Relaxed structures from a DFT study of SiF2 adsorbed on bare anatase TiO2(101)

They can include metastable forms and reference structures, such as a clean host or a free molecule. Learned potentials proposed many of the starting structures, and made any amorphous part.

A slab (F2O96SiTi48), relaxed in r2SCAN+rVV10 with the first 36 atoms held:
147
Lattice="11.3252 0 0 0 10.2475 0 0 0 30" pbc="T T F"
O 3.773 1.525 5
O 7.548 1.525 5
O 11.323 1.525 5
O 1.885 6.649 5
O 5.661 6.649 5
O 9.436 6.649 5
O 1.886 3.627 5.66
O 5.661 3.627 5.66
O 9.436 3.627 5.66
O 3.773 8.751 5.66
O 7.548 8.751 5.66
O 11.323 8.751 5.66
Ti 3.774 3.12 5.878
Ti 7.549 3.12 5.878
Ti 11.324 3.12 5.878
Ti 1.886 8.243 5.878
Ti 5.661 8.243 5.878
Ti 9.436 8.243 5.878
Ti 3.773 0.345 6.408
Ti 7.548 0.345 6.408
Ti 11.323 0.345 6.408
O 3.773 5.083 6.402
O 7.548 5.083 6.402
O 11.323 5.083 6.402
Ti 1.885 5.469 6.408
Ti 5.66 5.469 6.408
Ti 9.435 5.469 6.408
O 1.886 10.207 6.402
O 5.661 10.207 6.402
O 9.436 10.207 6.402
O 3.773 2.171 7.378
O 7.549 2.171 7.378
O 11.324 2.171 7.378
O 1.886 7.295 7.378
O 5.661 7.295 7.378
O 9.436 7.295 7.378
O 1.884 5.037 8.45
O 5.663 5.037 8.45
O 9.436 5.037 8.457
O 3.773 10.161 8.457
O 7.549 10.162 8.454
O 11.322 10.162 8.454
Ti 3.773 1.655 9.315
Ti 7.555 1.658 9.317
Ti 11.317 1.658 9.318
Ti 1.884 6.798 9.3
Ti 5.663 6.798 9.3
Ti 9.436 6.785 9.316
O 1.885 2.056 9.383
O 5.661 2.056 9.382
O 9.436 2.058 9.388
O 3.773 7.181 9.388
O 7.548 7.181 9.389
O 11.324 7.181 9.389
O 3.773 3.564 9.927
O 7.549 3.562 9.941
O 11.323 3.562 9.941
O 1.886 8.687 9.935
O 5.661 8.687 9.935
O 9.436 8.688 9.938
Ti 1.885 3.927 9.976
Ti 5.661 3.927 9.976
Ti 9.436 3.944 10
Ti 3.773 9.062 10.001
Ti 7.551 9.066 9.997
Ti 11.321 9.066 9.997
O 1.886 5.725 10.847
O 5.661 5.725 10.847
O 3.773 0.604 10.861
O 7.549 0.603 10.856
O 11.322 0.603 10.856
O 9.436 5.726 10.859
O 1.9 3.507 11.965
O 5.646 3.507 11.965
O 9.436 3.517 11.981
O 0 8.641 11.969
O 3.773 8.636 11.97
O 7.546 8.641 11.969
Ti 1.881 5.341 12.729
Ti 5.666 5.341 12.729
Ti 3.773 0.162 12.797
Ti 7.569 0.167 12.8
Ti 11.302 0.167 12.8
Ti 9.436 5.305 12.796
O 1.884 0.555 12.89
O 5.662 0.555 12.89
O 9.436 0.553 12.891
O 3.773 5.665 12.897
O 7.55 5.673 12.891
O 11.322 5.673 12.891
O 7.553 2.06 13.432
O 11.319 2.06 13.432
O 1.884 7.181 13.433
O 5.663 7.181 13.433
O 9.436 7.184 13.432
O 3.773 2.05 13.48
Ti 1.877 2.417 13.452
Ti 5.67 2.417 13.452
Ti 9.436 2.467 13.509
Ti 3.773 7.564 13.502
Ti 7.555 7.575 13.494
Ti 11.317 7.575 13.494
O 1.849 4.223 14.362
O 5.697 4.223 14.362
O 9.436 4.202 14.401
O 3.773 9.32 14.367
O 7.57 9.327 14.376
O 11.302 9.327 14.376
O 7.567 7.076 15.449
O 11.305 7.076 15.449
O 9.436 1.94 15.467
O 1.824 1.969 15.474
O 5.723 1.969 15.474
O 3.773 7.064 15.455
Ti 1.882 3.893 16.177
Ti 5.664 3.893 16.177
O 3.773 4.175 16.333
Ti 9.436 3.782 16.386
Ti 3.773 8.879 16.35
Ti 7.579 8.886 16.371
Ti 11.293 8.886 16.371
O 1.878 9.328 16.372
O 5.668 9.328 16.372
O 0.023 4.095 16.531
O 7.524 4.095 16.531
O 9.436 9.3 16.478
Ti 1.873 0.926 16.899
Ti 5.674 0.926 16.899
Ti 9.436 1.036 16.99
Ti 3.773 6.139 16.992
Ti 7.556 6.127 16.958
Ti 11.315 6.127 16.957
O 3.773 0.448 17.147
O 1.886 5.631 17.087
O 5.66 5.631 17.087
O 9.436 5.622 17.123
O 0.034 0.537 17.192
O 7.513 0.536 17.192
O 0.016 7.726 17.812
O 7.53 7.726 17.812
O 3.773 7.754 17.813
O 2.35 2.586 17.904
O 5.197 2.586 17.904
O 9.436 2.595 17.854
Si 3.773 2.918 18.631
F 3.773 4.476 19.009
F 3.773 2.149 20.005
